Relaxed structures from a DFT study of Co on Si's site at the Frank partial of interstitial type in Si (Fd-3m)

They can include metastable forms and reference structures, such as a clean host or a free molecule. Learned potentials proposed many of the starting structures, and made any amorphous part.

The defect in the perfect supercell (CoSi575, charge +1), relaxed in r2SCAN:
576
Lattice="20.0042 -18.8602 0 20.0042 18.8602 0 0 0 15.3993" pbc="T T T"
Si 20.005 -16.502 0
Si 22.228 -15.716 0
Si 15.559 -13.36 0
Si 22.228 -13.358 -0.001
Si 17.782 -12.574 0
Si 24.452 -12.572 0
Si 11.114 -10.217 0
Si 17.782 -10.216 0
Si 24.452 -10.215 -0.002
Si 13.337 -9.431 0
Si 20.006 -9.429 0
Si 26.678 -9.429 0
Si 13.337 -7.073 0
Si 20.007 -7.072 0
Si 8.89 -6.288 0
Si 15.56 -6.286 0
Si 22.231 -6.285 -0.001
Si 8.89 -3.93 0
Si 15.559 -3.929 0
Si 22.226 -3.928 0
Si 28.893 -3.927 -0.001
Si 35.565 -3.926 0.003
Si 4.446 -3.144 0
Si 11.113 -3.144 0
Si 17.781 -3.142 0
Si 24.448 -3.142 0
Si 4.445 -0.786 0
Si 11.113 -0.786 0
Si 17.781 -0.784 0
Si 24.448 -0.785 0
Si 37.786 -0.785 0.001
Si 0.001 0.001 0
Si 6.668 0 0
Si 13.336 0 0
Si 20.003 0.001 0
Si 26.671 0.001 0
Si 33.342 -0.006 0.001
Si 6.668 2.358 0
Si 13.335 2.358 0
Si 20.004 2.358 0
Si 26.672 2.358 0
Si 33.341 2.356 -0.001
Si 8.89 3.142 -0.001
Si 15.557 3.144 0
Si 22.226 3.144 0
Si 28.895 3.139 0
Si 35.564 3.141 0
Si 8.89 5.501 0.001
Si 15.559 5.503 0
Si 22.227 5.501 0
Si 28.896 5.498 0
Si 11.113 6.283 0
Si 17.782 6.286 0
Si 24.45 6.286 0
Si 31.118 6.285 0
Si 11.112 8.642 0.002
Si 17.783 8.643 -0.001
Si 24.45 8.644 0
Si 20.005 9.43 0
Si 26.673 9.428 0
Si 20.003 11.787 0.001
Si 26.671 11.786 0
Si 22.226 12.574 0
Si 22.227 14.931 0
Si 17.785 15.719 0
Si 18.894 -15.716 1.925
Si 18.895 -13.358 1.925
Si 25.56 -13.36 1.925
Si 14.449 -12.575 1.925
Si 21.118 -12.572 1.924
Si 14.449 -10.216 1.924
Si 21.118 -10.215 1.924
Si 27.784 -10.218 1.926
Si 10.002 -9.431 1.925
Si 16.672 -9.43 1.925
Si 23.342 -9.429 1.924
Si 10.002 -7.074 1.925
Si 16.672 -7.072 1.925
Si 23.349 -7.073 1.919
Si 30.007 -7.075 1.926
Si 12.225 -6.287 1.925
Si 18.895 -6.285 1.925
Si 25.577 -6.284 1.92
Si 32.219 -6.279 1.898
Si 5.556 -3.93 1.925
Si 12.225 -3.929 1.925
Si 18.893 -3.927 1.925
Si 25.562 -3.929 1.923
Si 32.232 -3.927 1.927
Si 7.779 -3.144 1.925
Si 14.447 -3.143 1.925
Si 21.116 -3.142 1.925
Si 27.782 -3.142 1.927
Si 34.453 -3.141 1.927
Si 1.111 -0.786 1.925
Si 7.779 -0.786 1.925
Si 14.447 -0.785 1.925
Si 21.115 -0.785 1.925
Si 27.784 -0.786 1.924
Si 34.454 -0.784 1.927
Si 3.334 -0.001 1.924
Si 10.002 0 1.924
Si 16.669 0.002 1.925
Si 23.337 0.001 1.925
Si 30.01 -0.014 1.921
Si 36.676 0.002 1.926
Si 30.011 2.349 1.92
Si 3.333 2.357 1.925
Si 10.001 2.358 1.925
Si 16.669 2.36 1.925
Si 23.338 2.358 1.925
Si 36.676 2.359 1.926
Si 5.556 3.142 1.925
Si 12.224 3.143 1.924
Si 18.892 3.144 1.925
Si 25.561 3.143 1.925
Si 32.23 3.14 1.924
Si 12.223 5.502 1.925
Si 18.893 5.502 1.925
Si 25.561 5.5 1.925
Si 32.23 5.499 1.924
Si 7.779 6.285 1.925
Si 14.44 6.298 1.916
Si 21.115 6.287 1.926
Si 27.784 6.284 1.925
Si 21.115 8.644 1.925
Si 27.784 8.642 1.925
Si 14.442 8.663 1.919
Si 10.001 9.429 1.926
Si 16.667 9.433 1.92
Si 23.338 9.43 1.925
Si 16.651 11.786 1.919
Si 23.336 11.787 1.926
Si 18.881 12.577 1.916
Si 25.56 12.572 1.926
Si 18.892 14.932 1.926
Si 21.116 15.717 1.924
Si 20.005 -16.502 3.85
Si 22.227 -15.717 3.85
Si 15.561 -13.358 3.85
Si 22.227 -13.359 3.85
Si 17.783 -12.572 3.85
Si 24.45 -12.574 3.85
Si 11.115 -10.217 3.85
Si 17.784 -10.215 3.849
Si 24.45 -10.217 3.85
Si 13.338 -9.431 3.85
Si 20.007 -9.429 3.849
Si 26.672 -9.431 3.85
Si 13.338 -7.073 3.85
Si 20.01 -7.072 3.847
Si 26.674 -7.074 3.85
Si 22.235 -6.285 3.847
Si 8.89 -3.93 3.85
Si 15.559 -3.928 3.85
Si 22.228 -3.929 3.849
Si 28.896 -3.93 3.849
Si 4.445 -3.145 3.85
Si 11.113 -3.144 3.85
Si 24.451 -3.143 3.85
Si 4.444 -0.787 3.85
Si 11.113 -0.786 3.849
Si 24.451 -0.786 3.849
Si 0.001 0.001 3.85
Si 6.667 -0.001 3.85
Si 13.335 0 3.849
Si 26.673 0 3.85
Si 6.667 2.356 3.85
Si 13.335 2.358 3.85
Si 26.673 2.357 3.849
Si 8.889 3.142 3.85
Si 28.898 3.136 3.847
Si 15.554 3.151 3.847
Si 8.889 5.499 3.85
Si 15.554 5.512 3.846
Si 28.898 5.496 3.848
Si 11.111 6.285 3.85
Si 17.778 6.29 3.848
Si 31.119 6.285 3.85
Si 11.111 8.642 3.85
Si 17.778 8.647 3.849
Si 13.331 9.433 3.847
Si 20.001 9.432 3.848
Si 13.338 11.787 3.84
Si 19.992 11.788 3.847
Si 15.554 12.578 3.848
Si 22.219 12.574 3.847
Si 22.225 14.931 3.85
Si 8.889 -6.288 3.85
Si 15.561 -6.286 3.85
Si 28.895 -6.286 3.852
Si 35.564 -3.926 3.851
Si 17.781 -3.141 3.85
Si 31.117 -3.143 3.852
Si 17.78 -0.782 3.851
Si 31.121 -0.787 3.85
Si 37.787 -0.784 3.85
Si 20.004 0.002 3.85
Si 33.342 0.001 3.851
Si 20.003 2.359 3.85
Si 33.342 2.358 3.85
Si 22.226 3.144 3.851
Si 35.565 3.145 3.85
Si 22.226 5.502 3.851
Si 24.449 6.286 3.851
Si 24.449 8.644 3.851
Si 26.672 9.427 3.851
Si 26.67 11.785 3.851
Si 17.783 15.719 3.85
Si 18.894 -15.716 5.775
Si 18.894 -13.358 5.775
Si 25.56 -13.361 5.774
Si 14.449 -12.573 5.775
Si 21.116 -12.573 5.775
Si 14.45 -10.215 5.775
Si 21.116 -10.215 5.774
Si 27.783 -10.218 5.774
Si 10.003 -9.432 5.775
Si 16.673 -9.429 5.775
Si 23.339 -9.43 5.774
Si 10.002 -7.074 5.775
Si 16.675 -7.072 5.774
Si 23.34 -7.073 5.774
Si 30.007 -7.075 5.774
Si 12.225 -6.287 5.775
Si 18.9 -6.285 5.774
Si 25.562 -6.286 5.774
Si 32.223 -6.283 5.775
Si 5.555 -3.931 5.775
Si 12.225 -3.929 5.774
Si 18.894 -3.928 5.774
Si 25.562 -3.929 5.774
Si 32.232 -3.929 5.774
Si 7.779 -3.145 5.774
Si 14.447 -3.143 5.774
Si 21.117 -3.143 5.774
Si 27.784 -3.143 5.774
Si 34.453 -3.141 5.775
Si 1.112 -0.785 5.775
Si 7.778 -0.787 5.774
Si 14.447 -0.785 5.774
Si 21.116 -0.785 5.774
Si 27.785 -0.786 5.775
Si 34.454 -0.784 5.775
Si 3.334 0 5.775
Si 10.001 -0.001 5.774
Si 16.667 0.006 5.774
Si 23.339 0 5.774
Si 30.007 -0.001 5.775
Si 36.676 0.002 5.775
Si 3.334 2.357 5.775
Si 10.001 2.356 5.774
Si 16.666 2.367 5.775
Si 23.339 2.357 5.774
Si 30.009 2.356 5.775
Si 36.676 2.359 5.775
Si 5.556 3.142 5.774
Si 12.223 3.143 5.774
Si 18.89 3.147 5.775
Si 25.562 3.142 5.775
Si 32.231 3.144 5.775
Si 12.223 5.5 5.774
Si 18.89 5.504 5.775
Si 25.562 5.5 5.775
Si 32.231 5.501 5.775
Si 7.778 6.285 5.774
Si 14.443 6.291 5.775
Si 21.113 6.289 5.775
Si 27.786 6.28 5.775
Si 14.446 8.648 5.775
Si 21.111 8.646 5.775
Si 27.786 8.64 5.775
Si 10 9.429 5.774
Si 16.667 9.433 5.775
Si 23.335 9.43 5.775
Si 16.666 11.788 5.775
Si 23.328 11.787 5.775
Si 18.887 12.576 5.775
Si 25.555 12.572 5.775
Si 18.893 14.933 5.775
Si 21.116 15.718 5.775
Si 20.005 -16.502 7.7
Si 22.227 -15.717 7.699
Si 15.561 -13.358 7.7
Si 22.227 -13.359 7.699
Si 17.784 -12.572 7.7
Si 24.45 -12.574 7.699
Si 11.115 -10.217 7.7
Si 17.784 -10.215 7.7
Si 24.45 -10.217 7.699
Si 13.338 -9.431 7.7
Si 20.007 -9.429 7.7
Si 26.672 -9.431 7.698
Si 13.338 -7.073 7.699
Si 20.01 -7.072 7.702
Si 26.674 -7.074 7.699
Si 8.889 -6.288 7.699
Si 15.561 -6.286 7.699
Si 22.235 -6.285 7.702
Si 28.894 -6.285 7.696
Si 8.89 -3.93 7.699
Si 15.559 -3.929 7.699
Si 22.228 -3.929 7.7
Si 28.896 -3.93 7.7
Si 35.564 -3.926 7.699
Si 4.445 -3.144 7.7
Si 11.113 -3.144 7.699
Si 17.781 -3.141 7.698
Si 24.45 -3.143 7.699
Si 31.117 -3.143 7.697
Si 4.445 -0.787 7.7
Si 11.113 -0.786 7.699
Si 17.781 -0.782 7.698
Si 24.451 -0.786 7.7
Si 31.121 -0.787 7.699
Si 37.787 -0.784 7.699
Si 0.001 0.001 7.7
Si 6.668 -0.001 7.7
Si 13.335 0 7.7
Si 20.004 0.002 7.699
Si 26.673 0 7.699
Si 33.342 0.001 7.699
Si 6.667 2.356 7.699
Si 13.335 2.358 7.699
Si 20.003 2.359 7.699
Si 26.673 2.357 7.7
Si 33.343 2.358 7.7
Si 8.889 3.142 7.699
Si 22.226 3.144 7.699
Si 28.898 3.136 7.702
Si 35.565 3.145 7.7
Si 15.554 3.151 7.702
Si 8.889 5.499 7.699
Si 15.554 5.512 7.703
Si 22.226 5.501 7.699
Si 28.898 5.496 7.702
Si 11.111 6.285 7.699
Si 17.778 6.29 7.701
Si 24.449 6.286 7.699
Si 31.119 6.285 7.7
Si 11.111 8.642 7.699
Si 17.778 8.647 7.701
Si 24.449 8.644 7.699
Si 13.33 9.433 7.702
Si 20 9.432 7.702
Si 26.672 9.427 7.699
Si 13.337 11.786 7.711
Si 19.992 11.788 7.704
Si 26.67 11.785 7.698
Si 15.554 12.578 7.703
Si 22.219 12.574 7.703
Si 22.226 14.931 7.7
Si 17.782 15.719 7.7
Si 18.895 -15.716 9.625
Si 18.895 -13.358 9.625
Si 25.56 -13.36 9.624
Si 14.449 -12.575 9.625
Si 21.118 -12.572 9.625
Si 14.449 -10.217 9.625
Si 21.118 -10.215 9.625
Si 27.783 -10.218 9.622
Si 10.003 -9.431 9.624
Si 16.672 -9.43 9.625
Si 23.342 -9.429 9.625
Si 10.002 -7.074 9.624
Si 16.672 -7.072 9.624
Si 23.348 -7.073 9.629
Si 30.005 -7.076 9.622
Si 12.225 -6.287 9.624
Si 18.895 -6.285 9.624
Si 25.576 -6.284 9.628
Si 5.556 -3.93 9.624
Si 12.225 -3.93 9.624
Si 18.893 -3.927 9.624
Si 25.561 -3.929 9.625
Si 32.232 -3.928 9.623
Si 7.779 -3.144 9.624
Si 14.447 -3.143 9.624
Si 21.115 -3.142 9.624
Si 27.782 -3.142 9.622
Si 34.453 -3.141 9.624
Si 1.111 -0.786 9.625
Si 7.779 -0.786 9.624
Si 14.447 -0.785 9.624
Si 21.115 -0.784 9.624
Si 27.784 -0.786 9.626
Si 34.454 -0.785 9.623
Si 3.334 0 9.625
Si 10.002 0 9.624
Si 16.669 0.002 9.624
Si 23.337 0.001 9.624
Si 30.01 -0.014 9.628
Si 36.676 0.002 9.624
Si 30.011 2.349 9.629
Si 3.333 2.357 9.624
Si 10.001 2.358 9.624
Si 16.669 2.36 9.624
Si 23.338 2.358 9.624
Si 36.676 2.359 9.624
Si 5.556 3.142 9.624
Si 12.224 3.143 9.625
Si 18.892 3.144 9.624
Si 25.561 3.143 9.624
Si 32.23 3.14 9.625
Si 12.223 5.501 9.624
Si 18.893 5.502 9.624
Si 25.561 5.501 9.624
Si 32.23 5.499 9.625
Si 7.778 6.285 9.623
Si 14.44 6.297 9.633
Si 21.115 6.287 9.624
Si 27.784 6.284 9.625
Si 21.115 8.644 9.624
Si 27.784 8.642 9.624
Si 14.442 8.663 9.631
Si 10 9.428 9.623
Si 16.666 9.433 9.63
Si 23.338 9.43 9.624
Si 16.65 11.786 9.632
Si 23.336 11.787 9.624
Si 18.879 12.576 9.634
Si 25.56 12.572 9.624
Si 18.892 14.932 9.624
Si 21.116 15.717 9.625
Si 32.218 -6.28 9.651
Si 20.005 -16.502 11.549
Si 22.229 -15.716 11.55
Si 22.229 -13.358 11.55
Si 17.782 -12.574 11.549
Si 24.453 -12.572 11.549
Si 11.114 -10.217 11.549
Si 17.782 -10.216 11.55
Si 13.337 -9.431 11.549
Si 20.006 -9.429 11.549
Si 26.678 -9.429 11.548
Si 13.336 -7.073 11.549
Si 20.007 -7.072 11.549
Si 8.89 -6.288 11.549
Si 15.56 -6.287 11.549
Si 22.231 -6.285 11.549
Si 8.89 -3.93 11.549
Si 15.559 -3.929 11.549
Si 22.226 -3.928 11.549
Si 35.564 -3.927 11.547
Si 4.446 -3.144 11.549
Si 11.113 -3.144 11.549
Si 17.781 -3.142 11.549
Si 24.448 -3.142 11.549
Si 4.445 -0.786 11.549
Si 11.113 -0.786 11.549
Si 17.781 -0.784 11.549
Si 24.448 -0.785 11.549
Si 37.786 -0.785 11.549
Si 0.002 0.001 11.55
Si 6.668 0 11.549
Si 13.336 0 11.549
Si 20.004 0.001 11.549
Si 26.671 0.001 11.549
Si 33.342 -0.006 11.549
Si 6.668 2.358 11.549
Si 13.335 2.358 11.549
Si 20.004 2.359 11.549
Si 26.672 2.358 11.549
Si 8.89 3.142 11.549
Si 15.557 3.144 11.549
Si 22.226 3.144 11.549
Si 28.895 3.139 11.55
Si 35.564 3.141 11.549
Si 8.89 5.501 11.548
Si 15.559 5.503 11.549
Si 22.227 5.501 11.549
Si 28.896 5.498 11.55
Si 11.112 6.282 11.549
Si 17.782 6.286 11.549
Si 24.45 6.286 11.549
Si 31.118 6.285 11.549
Si 11.112 8.642 11.546
Si 24.45 8.644 11.549
Si 20.005 9.43 11.549
Si 26.673 9.428 11.549
Si 20.003 11.787 11.549
Si 26.671 11.786 11.549
Si 22.226 12.574 11.549
Si 22.227 14.931 11.549
Si 17.785 15.719 11.549
Si 15.559 -13.36 11.55
Si 24.452 -10.215 11.55
Si 26.688 -7.075 11.56
Si 28.925 -6.279 11.553
Si 28.892 -3.927 11.55
Si 31.12 -3.173 11.554
Si 31.125 -0.798 11.561
Si 33.341 2.356 11.551
Si 17.783 8.643 11.55
Si 13.322 9.445 11.573
Si 13.281 11.823 11.644
Si 15.537 12.581 11.575
Si 18.891 -15.722 13.474
Si 18.891 -13.362 13.474
Si 25.567 -13.351 13.474
Si 14.448 -12.575 13.474
Si 21.116 -12.575 13.474
Si 14.448 -10.216 13.474
Si 21.116 -10.217 13.474
Si 27.792 -10.2 13.474
Si 10.002 -9.431 13.474
Si 16.671 -9.43 13.474
Si 23.34 -9.43 13.474
Si 10.002 -7.073 13.474
Si 16.672 -7.072 13.474
Si 23.341 -7.073 13.474
Si 30.11 -7.038 13.472
Si 12.225 -6.287 13.474
Si 18.895 -6.285 13.474
Si 25.567 -6.284 13.474
Co 32.225 -6.279 13.476
Si 32.229 -4.032 13.475
Si 5.557 -3.93 13.474
Si 12.225 -3.929 13.474
Si 18.892 -3.928 13.474
Si 25.559 -3.927 13.474
Si 34.447 -3.172 13.475
Si 7.78 -3.144 13.474
Si 14.447 -3.143 13.474
Si 21.115 -3.142 13.474
Si 27.781 -3.141 13.474
Si 1.113 -0.784 13.474
Si 7.779 -0.786 13.474
Si 14.447 -0.785 13.474
Si 21.115 -0.785 13.474
Si 27.781 -0.785 13.474
Si 34.44 -0.798 13.475
Si 3.337 0.002 13.474
Si 10.002 -0.001 13.474
Si 16.669 0.002 13.474
Si 23.337 0.001 13.474
Si 30.006 -0.006 13.475
Si 36.671 -0.013 13.475
Si 3.337 2.361 13.474
Si 10.002 2.357 13.474
Si 16.669 2.36 13.474
Si 23.338 2.358 13.474
Si 30.008 2.355 13.474
Si 36.669 2.35 13.474
Si 5.561 3.148 13.474
Si 12.224 3.142 13.474
Si 18.892 3.144 13.474
Si 25.56 3.143 13.474
Si 32.23 3.141 13.475
Si 12.224 5.502 13.474
Si 18.893 5.501 13.474
Si 25.561 5.501 13.474
Si 32.23 5.5 13.474
Si 7.791 6.295 13.474
Si 14.447 6.283 13.474
Si 21.116 6.287 13.474
Si 27.784 6.284 13.474
Si 14.451 8.643 13.474
Si 21.116 8.644 13.475
Si 27.784 8.642 13.474
Si 10.029 9.445 13.473
Si 16.672 9.429 13.474
Si 23.339 9.43 13.474
Si 16.673 11.786 13.475
Si 23.337 11.787 13.474
Si 18.896 12.575 13.475
Si 25.56 12.572 13.474
Si 18.893 14.932 13.474
Si 21.117 15.718 13.474
Si 13.286 11.824 15.306
Si 26.689 -7.075 15.387
Si 28.927 -6.278 15.393
Si 31.12 -3.172 15.395
Si 31.125 -0.798 15.389
Si 13.322 9.446 15.375
Si 15.539 12.582 15.376
